Relaxed structures: Pm-3m NiAl(110) on C2/c GdNbO4(010)

7 cells of NiAl(110) on 3 of GdNbO4(010), with [1-12] along [100]; the film is strained by +3.4% and −2.9% in the plane and −1.0% along its normal. The learned potential PET-MAD placed the film on the substrate, for up to three pairs of terminations. DFT then relaxed up to 6 Å on each side of the interface, with the rest of the substrate held and the rest of the film rigid, and the same atoms of each slab alone.

The interface (42 Al, 24 Gd, 24 Nb, 42 Ni and 96 O atoms), relaxed in r2SCAN+rVV10:
228
Lattice="-4.6972 5.3099 0 -10.5877 -5.3099 0 0 0 46.08" pbc="T T F"
O -10.439 -1.091 6.538
O -5.345 -1.091 6.538
O -12.482 1.103 6.537
O -7.386 1.103 6.537
O -2.292 1.103 6.537
O -4.947 4.219 6.538
Gd -9.114 -2.654 7.525
Gd -8.717 2.656 7.525
Gd -3.622 2.656 7.525
Nb -11.464 0.002 7.583
Nb -6.369 0.002 7.583
Nb -1.274 0.002 7.583
O -10.633 -4.035 8.404
O -12.687 -1.275 8.399
O -7.592 -1.275 8.399
O -10.236 1.275 8.404
O -5.141 1.275 8.404
O -7.194 4.035 8.399
O -8.144 -3.988 9.215
O -10.082 -1.322 9.215
O -4.987 -1.322 9.215
O -7.746 1.322 9.215
O -2.651 1.322 9.215
O -4.59 3.988 9.215
Nb -14.012 0.002 9.986
Nb -8.917 0.002 9.986
Nb -3.822 0.002 9.986
Gd -11.661 -2.654 10.229
Gd -6.566 -2.654 10.229
Gd -6.168 2.656 10.229
O -10.531 -4.464 11.104
O -12.794 -0.845 11.102
O -7.699 -0.845 11.102
O -2.604 -0.845 11.102
O -10.133 0.846 11.104
O -5.038 0.846 11.104
O -7.921 -3.495 11.978
O -10.309 -1.815 11.978
O -5.214 -1.815 11.978
O -7.524 1.815 11.978
O -2.429 1.815 11.978
O -4.816 3.495 11.978
Gd -11.464 0 12.873
Gd -6.369 0 12.873
Gd -1.274 0 12.873
Nb -9.115 -2.655 13.12
Nb -8.717 2.655 13.12
Nb -3.622 2.655 13.12
O -10.266 -3.954 13.941
O -13.059 -1.356 13.941
O -7.964 -1.356 13.941
O -2.869 -1.356 13.941
O -9.868 1.356 13.941
O -4.773 1.356 13.941
O -10.512 -1.356 14.646
O -5.417 -1.356 14.646
O -12.416 1.356 14.646
O -7.321 1.356 14.646
O -2.226 1.356 14.646
O -5.019 3.954 14.646
Nb -11.663 -2.655 15.467
Nb -6.568 -2.655 15.467
Nb -6.17 2.655 15.467
Gd -14.011 0 15.713
Gd -8.916 0 15.713
Gd -3.821 0 15.713
O -10.469 -3.495 16.608
O -12.856 -1.815 16.608
O -7.761 -1.815 16.608
O -10.071 1.815 16.608
O -4.976 1.815 16.608
O -7.364 3.495 16.608
O -10.27 -0.84 17.486
O -5.175 -0.84 17.486
O -12.657 0.84 17.486
O -7.562 0.84 17.486
O -2.467 0.84 17.486
O -4.777 4.47 17.486
Gd -9.115 -2.655 18.381
Gd -8.717 2.655 18.381
Gd -3.622 2.655 18.381
Nb -11.464 0 18.627
Nb -6.369 0 18.627
Nb -1.274 0 18.627
O -10.711 -4.011 19.448
O -12.614 -1.299 19.448
O -7.519 -1.299 19.448
O -10.313 1.299 19.448
O -5.218 1.299 19.448
O -7.122 4.01 19.448
O -8.163 -4.011 20.153
O -10.067 -1.299 20.153
O -4.972 -1.299 20.153
O -7.766 1.299 20.153
O -2.671 1.299 20.153
O -4.574 4.01 20.153
Nb -14.011 0 20.974
Nb -8.916 0 20.974
Nb -3.821 0 20.974
Gd -11.663 -2.655 21.221
Gd -6.568 -2.655 21.221
Gd -6.17 2.655 21.221
O -10.508 -4.47 22.116
O -12.818 -0.84 22.116
O -7.723 -0.84 22.116
O -2.628 -0.84 22.116
O -10.11 0.84 22.116
O -5.015 0.84 22.116
O -4.827 3.514 22.926
O -7.942 -3.486 22.961
O -10.282 -1.813 22.969
O -5.199 -1.805 23.032
O -7.506 1.809 23.029
O -2.449 1.797 22.955
Gd -11.453 0.006 23.842
Gd -6.367 -0.009 23.918
Gd -1.28 0.009 23.868
Nb -9.113 -2.654 24.131
Nb -3.655 2.666 24.077
Nb -8.693 2.657 24.17
O -12.964 -1.415 24.821
O -9.927 1.393 24.918
O -4.851 1.402 24.93
O -10.388 -3.834 24.978
O -7.866 -1.45 25.003
O -2.81 -1.372 24.998
O -4.832 3.987 25.539
O -10.452 -1.256 25.626
O -12.507 1.239 25.563
O -2.324 1.341 25.631
O -5.339 -1.353 25.763
O -7.417 1.364 25.758
Nb -6.495 -2.824 26.335
Nb -11.829 -2.498 26.275
Nb -6.083 2.698 26.358
Gd -8.819 -0.214 26.812
Gd -3.778 0.021 26.769
Gd -14.153 0.226 26.778
O -13.057 -1.697 27.459
O -10.124 1.525 27.529
O -10.736 -3.16 27.631
O -7.765 -2.364 27.631
O -5.066 1.789 27.561
O -6.639 4.047 27.581
Al -13.572 -1.738 29.331
Al -7.983 -3.121 29.419
Al -10.773 -2.526 29.435
Al -9.846 1.408 29.411
Al -5.991 4.423 29.366
Al -7.046 0.587 29.643
Ni -4.987 2.076 29.616
Ni -9.758 -4.852 29.704
Ni -11.729 -0.151 29.748
Ni -5.969 -1.614 29.791
Ni -9.033 -0.836 29.764
Al -4.098 -0.193 29.791
Ni -2.247 1.317 29.798
Ni -7.941 2.865 29.787
Ni -9.39 -2.839 31.534
Ni -12.265 -2.098 31.529
Ni -11.239 1.768 31.54
Ni -4.508 3.974 31.533
Al -11.288 -4.366 31.556
Al -7.505 -1.295 31.599
Al -10.36 -0.544 31.648
Al -13.144 0.195 31.628
Al -3.63 1.725 31.632
Al -6.434 2.485 31.568
Al -4.614 -2.057 31.677
Ni -2.617 -0.577 31.672
Ni -5.578 0.234 31.683
Ni -8.432 0.986 31.681
Ni -9.889 -4.717 33.592
Al -7.974 -3.204 33.588
Al -10.831 -2.457 33.582
Al -13.681 -1.697 33.589
Ni -6.066 -1.682 33.618
Ni -8.914 -0.939 33.614
Ni -11.765 -0.182 33.623
Al -4.101 -0.168 33.63
Al -6.982 0.591 33.631
Ni -2.151 1.339 33.577
Al -9.846 1.353 33.623
Ni -5.035 2.104 33.603
Ni -7.868 2.863 33.609
Al -5.913 4.376 33.605
Al -11.336 -4.343 35.616
Ni -9.402 -2.825 35.621
Ni -12.257 -2.067 35.621
Al -4.614 -2.067 35.616
Al -7.469 -1.308 35.616
Al -10.324 -0.55 35.616
Ni -2.681 -0.55 35.621
Al -13.178 0.209 35.616
Ni -5.535 0.209 35.621
Ni -8.39 0.967 35.621
Ni -11.245 1.726 35.621
Al -3.603 1.726 35.616
Al -6.457 2.485 35.616
Ni -4.523 4.002 35.621
Ni -9.909 -4.722 37.568
Al -7.976 -3.204 37.623
Al -10.83 -2.446 37.623
Al -13.685 -1.687 37.623
Ni -6.043 -1.687 37.568
Ni -8.897 -0.929 37.568
Ni -11.752 -0.17 37.568
Al -4.109 -0.17 37.623
Al -6.964 0.589 37.623
Al -9.818 1.347 37.623
Ni -2.176 1.347 37.568
Ni -5.03 2.105 37.568
Ni -7.885 2.864 37.568
Al -5.952 4.382 37.623
Ni -9.402 -2.823 39.513
Ni -12.256 -2.064 39.513
Ni -2.681 -0.547 39.513
Ni -5.535 0.212 39.513
Ni -8.39 0.97 39.513
Ni -11.244 1.729 39.513
Ni -4.523 4.004 39.513
Al -11.335 -4.339 39.677
Al -4.614 -2.063 39.677
Al -7.469 -1.305 39.677
Al -10.323 -0.546 39.677
Al -13.178 0.212 39.677
Al -3.602 1.729 39.677
Al -6.457 2.488 39.677

The strained slab of Pm-3m NiAl(110) alone (42 Al and 42 Ni atoms), relaxed in r2SCAN+rVV10:
84
Lattice="-4.6972 5.3099 0 -10.5877 -5.3099 0 0 0 24" pbc="T T F"
Al -7.973 -3.194 6.889
Al -10.828 -2.435 6.89
Al -13.682 -1.677 6.889
Al -4.107 -0.16 6.889
Al -6.961 0.599 6.889
Al -9.816 1.358 6.89
Al -5.949 4.392 6.89
Ni -9.906 -4.711 7.093
Ni -6.04 -1.677 7.093
Ni -8.894 -0.918 7.093
Ni -11.749 -0.159 7.093
Ni -2.173 1.358 7.093
Ni -5.028 2.116 7.093
Ni -7.882 2.875 7.093
Al -11.334 -4.332 8.968
Ni -9.401 -2.815 9.005
Ni -12.255 -2.056 9.005
Al -4.612 -2.056 8.968
Al -7.467 -1.298 8.968
Al -10.322 -0.539 8.968
Ni -2.679 -0.539 9.005
Al -13.176 0.219 8.969
Ni -5.534 0.219 9.005
Ni -8.389 0.978 9.005
Ni -11.243 1.736 9.005
Al -3.6 1.736 8.969
Al -6.455 2.495 8.968
Ni -4.522 4.012 9.005
Ni -9.906 -4.712 10.978
Al -7.973 -3.194 10.988
Al -10.828 -2.436 10.988
Al -13.682 -1.677 10.988
Ni -6.04 -1.677 10.978
Ni -8.894 -0.919 10.978
Ni -11.749 -0.16 10.978
Al -4.107 -0.16 10.988
Al -6.961 0.598 10.988
Al -9.816 1.357 10.988
Ni -2.173 1.357 10.978
Ni -5.028 2.116 10.978
Ni -7.882 2.874 10.977
Al -5.949 4.391 10.988
Al -11.334 -4.332 12.991
Ni -9.4 -2.815 12.997
Ni -12.255 -2.057 12.997
Al -4.613 -2.057 12.991
Al -7.467 -1.298 12.991
Al -10.322 -0.54 12.991
Ni -2.679 -0.54 12.997
Al -13.176 0.219 12.991
Ni -5.534 0.219 12.997
Ni -8.388 0.977 12.997
Ni -11.243 1.736 12.997
Al -3.601 1.736 12.991
Al -6.455 2.495 12.991
Ni -4.522 4.012 12.997
Ni -9.907 -4.712 14.943
Ni -6.041 -1.677 14.943
Ni -8.895 -0.919 14.943
Ni -11.75 -0.16 14.943
Ni -2.174 1.357 14.943
Ni -5.029 2.116 14.943
Ni -7.883 2.874 14.943
Al -7.974 -3.194 14.999
Al -10.828 -2.435 14.999
Al -13.683 -1.677 14.999
Al -4.107 -0.16 14.999
Al -6.962 0.599 14.999
Al -9.816 1.357 14.999
Al -5.95 4.392 14.999
Ni -9.4 -2.813 16.889
Ni -12.255 -2.054 16.889
Ni -2.679 -0.537 16.889
Ni -5.533 0.222 16.889
Ni -8.388 0.98 16.889
Ni -11.243 1.739 16.889
Ni -4.521 4.014 16.889
Al -11.333 -4.329 17.053
Al -4.612 -2.053 17.053
Al -7.467 -1.295 17.053
Al -10.322 -0.536 17.053
Al -13.176 0.222 17.053
Al -3.6 1.739 17.053
Al -6.455 2.498 17.053
